Relaxed structures: Fm-3m VN(100) on P41212 TeO2(101)

10 cells of VN(100) on 2 of TeO2(101), with [021] along [10-1]; the film is strained by +4.2% and −2.1% in the plane and −0.4% along its normal. The learned potential PET-MAD placed the film on the substrate, for up to three pairs of terminations. DFT then relaxed up to 6 Å on each side of the interface, with the rest of the substrate held and the rest of the film rigid, and the same atoms of each slab alone.

The interface (60 N, 80 O, 40 Te and 60 V atoms), relaxed in r2SCAN+rVV10:
240
Lattice="0 8.9761 0 -9.5518 0 0 0 0 44.8" pbc="T T F"
O -5.684 0.232 6.666
O -0.908 0.232 6.666
Te -4.819 7.467 6.767
Te -0.043 7.467 6.767
O -8.831 5.413 6.909
O -4.055 5.413 6.909
O -5.524 2.971 7.166
O -0.748 2.971 7.166
Te -6.876 1.696 7.496
Te -2.1 1.696 7.496
O -6.179 6.709 7.846
O -1.404 6.709 7.846
O -8.517 8.15 8.255
O -3.741 8.15 8.255
Te -9.382 4.393 8.39
Te -4.606 4.393 8.39
O -7.988 3.124 8.646
O -3.212 3.124 8.646
O -6.44 1.051 9.234
O -1.664 1.051 9.234
O -7.931 5.573 9.538
O -3.155 5.573 9.538
Te -7.28 7.318 9.528
Te -2.504 7.318 9.528
Te -4.866 1.395 10.678
Te -0.091 1.395 10.678
O -8.893 7.744 10.839
O -4.117 7.744 10.839
O -5.422 3.183 10.889
O -0.646 3.183 10.889
O -5.924 5.796 11.396
O -1.148 5.796 11.396
Te -7.055 4.29 11.699
Te -2.279 4.29 11.699
O -6.008 0.507 11.902
O -1.233 0.507 11.902
O -8.396 1.86 12.322
O -3.62 1.86 12.322
Te -9.443 7.053 12.525
Te -4.667 7.053 12.525
O -8.319 5.567 12.812
O -3.543 5.567 12.812
O -7.82 8.14 13.335
O -3.044 8.14 13.335
O -6.507 3.693 13.401
O -1.731 3.693 13.401
Te -7.273 0.957 13.536
Te -2.497 0.957 13.536
Te -4.885 3.952 14.732
Te -0.109 3.952 14.732
O -8.895 1.215 14.867
O -4.119 1.215 14.867
O -5.432 5.744 14.932
O -0.656 5.744 14.932
O -5.931 8.317 15.455
O -1.155 8.317 15.455
Te -7.055 6.831 15.742
Te -2.279 6.831 15.742
O -6.008 3.049 15.946
O -1.233 3.049 15.946
O -8.396 4.401 16.365
O -3.62 4.401 16.365
Te -9.443 0.618 16.569
Te -4.667 0.618 16.569
O -8.319 8.109 16.856
O -3.543 8.109 16.856
O -7.82 1.705 17.379
O -3.044 1.705 17.379
O -6.507 6.234 17.444
O -1.731 6.234 17.444
Te -7.273 3.498 17.58
Te -2.497 3.498 17.58
Te -4.885 6.493 18.775
Te -0.109 6.493 18.775
O -8.895 3.756 18.91
O -4.119 3.756 18.91
O -5.432 8.285 18.976
O -0.656 8.285 18.976
O -5.931 1.882 19.499
O -1.155 1.882 19.499
Te -7.055 0.396 19.786
Te -2.279 0.396 19.786
O -6.008 5.59 19.989
O -1.233 5.59 19.989
O -8.396 6.942 20.409
O -3.62 6.942 20.409
Te -4.657 3.14 20.634
Te -9.436 3.195 20.633
O -3.556 1.64 20.93
O -8.326 1.687 20.906
O -7.818 4.257 21.426
O -3.101 4.26 21.443
O -6.502 8.727 21.447
O -1.621 8.772 21.472
Te -7.224 6.03 21.604
Te -2.473 6.024 21.616
Te -9.517 0.209 22.676
Te -5.071 0.104 22.942
O -0.766 1.884 22.955
O -4.005 6.337 23.196
O -5.689 1.789 23.256
O -1.205 4.687 23.41
O -8.426 6.072 23.362
O -0.88 7.827 23.771
O -6.507 8.062 23.868
O -5.829 4.519 24.057
Te -1.937 3.218 24.314
O -8.546 0.929 24.461
Te -7.41 3.574 24.658
Te -0.097 6.291 24.755
Te -4.55 5.759 24.878
O -4.405 8.866 24.922
O -3.396 4.325 25.235
Te -7.206 0.057 25.45
Te -2.619 0.04 25.601
O -0.776 3.472 25.756
O -6.745 2.372 25.943
O -7.865 4.968 25.863
O -2.434 7.098 25.924
O -8.566 7.647 25.872
N -0.304 5.84 27.733
N -2.133 2.349 27.849
N -7.811 0.508 27.903
N -4.912 1.433 27.869
V -0.951 3.865 27.874
N -5.886 4.155 27.892
N -3.09 5.02 27.894
V -7.924 5.158 27.91
N -6.784 6.819 27.856
V -8.687 7.49 27.941
V -6.628 2.386 27.997
N -8.685 3.199 27.988
V -2.3 6.761 27.954
N -4.04 7.704 28.045
N -1.143 8.65 27.979
V -3.095 0.676 28.08
V -0.237 1.471 28.113
V -4.005 3.307 28.082
V -4.996 5.853 28.134
V -5.879 8.564 28.132
V -0.057 5.878 29.696
V -7.711 0.355 29.872
V -5.017 1.507 29.935
V -1.979 2.226 29.878
V -5.865 3.93 29.938
N -1.139 4.129 29.885
N -7.756 5.005 29.942
V -3.076 5.178 29.921
N -1.952 6.833 29.927
V -6.935 6.871 29.922
N -8.829 7.692 29.944
N -3.11 0.517 30.04
N -0.046 1.419 29.978
N -6.929 2.251 29.992
N -3.903 3.228 29.964
V -8.823 3.321 30.007
N -5.029 5.874 30.003
N -5.8 8.566 30.038
V -1.212 8.766 29.963
V -3.877 7.539 30.06
N -0.194 5.884 31.924
V -2.18 6.881 31.936
N -7.912 0.445 31.977
V -2.858 0.524 32.029
V -0.328 1.341 31.983
N -4.836 1.454 31.997
V -6.778 2.085 32.049
N -2.075 2.376 31.969
N -8.723 3.137 32.023
V -4.048 3.387 32.023
N -5.978 4.078 31.997
V -0.941 4.136 31.993
V -7.885 5.029 32.037
N -2.914 5.019 31.982
V -4.843 5.773 32.02
N -6.79 6.784 31.996
N -4.016 7.718 32.041
N -1.056 8.507 31.998
V -5.98 8.782 32.032
V -8.679 7.474 32.051
V -7.812 0.515 34.009
N -3.036 0.515 34.009
V -4.946 1.413 34.009
N -0.17 1.413 34.009
N -6.856 2.311 34.009
V -2.081 2.311 34.009
V -8.767 3.208 34.009
N -3.991 3.208 34.009
V -5.901 4.106 34.009
N -1.125 4.106 34.009
N -7.812 5.003 34.009
V -3.036 5.003 34.009
N -4.946 5.901 34.009
V -0.17 5.901 34.009
V -6.856 6.798 34.009
N -2.081 6.798 34.009
N -8.767 7.696 34.009
V -3.991 7.696 34.009
N -5.901 8.594 34.009
V -1.125 8.594 34.009
N -7.803 0.509 36.034
N -4.937 1.407 36.034
N -2.071 2.305 36.034
N -8.758 3.202 36.034
N -5.892 4.1 36.034
N -3.027 4.997 36.034
N -0.161 5.895 36.034
N -6.847 6.793 36.034
N -3.982 7.69 36.034
N -1.116 8.588 36.034
V -3.025 0.506 36.131
V -0.159 1.403 36.131
V -6.846 2.301 36.131
V -3.98 3.199 36.131
V -1.115 4.096 36.131
V -7.801 4.994 36.131
V -4.935 5.891 36.131
V -2.07 6.789 36.131
V -8.756 7.687 36.131
V -5.89 8.584 36.131
V -7.815 0.515 37.93
V -4.95 1.413 37.93
V -2.084 2.31 37.93
V -8.77 3.208 37.93
V -5.905 4.105 37.93
V -3.039 5.003 37.93
V -0.174 5.901 37.93
V -6.86 6.798 37.93
V -3.994 7.696 37.93
V -1.129 8.593 37.93
N -3.036 0.515 38.163
N -0.17 1.413 38.163
N -6.857 2.31 38.163
N -3.991 3.208 38.163
N -1.125 4.105 38.163
N -7.812 5.003 38.163
N -4.946 5.901 38.163
N -2.081 6.798 38.163
N -8.767 7.696 38.163
N -5.901 8.593 38.163

The strained slab of Fm-3m VN(100) alone (60 N and 60 V atoms), relaxed in r2SCAN+rVV10:
120
Lattice="0 8.9761 0 -9.5518 0 0 0 0 24" pbc="T T F"
N -4.805 1.287 6.732
N -5.752 4.015 6.75
N -3.865 7.641 6.745
N -7.665 0.397 6.824
N -2.984 4.929 6.804
N -0.972 8.556 6.789
N -1.986 2.24 6.873
N -8.572 3.132 6.878
N -0.139 5.803 6.898
N -6.733 6.677 6.882
V -2.759 0.358 7.032
V -4.062 3.086 7.019
V -4.747 5.853 7.046
V -5.755 8.496 7.043
V -9.368 1.379 7.094
V -6.642 2.18 7.069
V -1.257 4.077 7.089
V -7.503 4.807 7.086
V -2.006 6.788 7.081
V -8.841 7.588 7.077
V -4.816 1.274 8.813
V -4.051 7.621 8.82
N -2.922 0.389 8.918
V -7.83 0.604 8.896
V -2.106 2.337 8.903
N -4.013 3.107 8.926
V -5.901 4.099 8.886
V -2.855 4.724 8.882
V -0.951 8.344 8.91
N -0.186 1.327 8.973
N -6.681 2.241 8.995
V -8.595 3.024 8.98
N -0.941 4.017 8.985
N -7.766 4.949 8.973
N -4.788 5.765 8.955
V -0.157 5.979 8.967
V -6.665 6.695 8.953
N -2.109 6.668 8.96
N -8.563 7.641 8.978
N -5.868 8.55 8.954
N -4.763 1.282 10.936
N -3.911 7.631 10.943
N -7.742 0.464 10.974
V -0.119 1.466 10.994
N -2.066 2.166 10.97
N -8.546 3.149 10.993
V -0.921 3.814 11.031
N -5.792 4.086 10.972
N -2.897 4.834 10.957
V -7.746 5.123 11.02
N -0.139 5.792 10.991
V -2.053 6.718 11.001
N -6.611 6.763 10.992
V -8.534 7.466 11.024
N -0.949 8.476 10.961
V -2.782 0.241 11.081
V -6.574 2.199 11.071
V -3.994 3.054 11.051
V -4.619 5.839 11.086
V -5.877 8.684 11.074
V -7.758 0.444 13.005
N -2.982 0.444 13.005
V -4.893 1.341 13.005
N -0.117 1.341 13.005
N -6.803 2.239 13.005
V -2.027 2.239 13.005
V -8.713 3.136 13.005
N -3.937 3.136 13.005
V -5.848 4.034 13.005
N -1.072 4.034 13.005
N -7.758 4.932 13.005
V -2.982 4.932 13.005
N -4.893 5.829 13.005
V -0.117 5.829 13.005
V -6.803 6.727 13.005
N -2.027 6.727 13.005
N -8.713 7.625 13.005
V -3.937 7.625 13.005
N -5.848 8.522 13.005
V -1.072 8.522 13.005
N -7.749 0.438 15.03
N -4.883 1.335 15.03
N -2.018 2.233 15.03
N -8.704 3.131 15.03
N -5.838 4.028 15.03
N -2.973 4.926 15.03
N -0.107 5.823 15.03
N -6.794 6.721 15.03
N -3.928 7.619 15.03
N -1.063 8.516 15.03
V -2.971 0.434 15.128
V -0.106 1.332 15.128
V -6.792 2.229 15.128
V -3.926 3.127 15.128
V -1.061 4.025 15.128
V -7.747 4.922 15.128
V -4.881 5.82 15.128
V -2.016 6.717 15.128
V -8.702 7.615 15.128
V -5.837 8.513 15.128
V -7.761 0.443 16.926
V -4.896 1.341 16.926
V -2.03 2.239 16.926
V -8.717 3.136 16.926
V -5.851 4.034 16.926
V -2.986 4.931 16.926
V -0.12 5.829 16.926
V -6.806 6.726 16.926
V -3.941 7.624 16.926
V -1.075 8.522 16.926
N -2.982 0.443 17.16
N -0.117 1.341 17.16
N -6.803 2.239 17.16
N -3.937 3.136 17.16
N -1.072 4.034 17.16
N -7.758 4.931 17.16
N -4.893 5.829 17.16
N -2.027 6.726 17.16
N -8.713 7.624 17.16
N -5.848 8.522 17.16
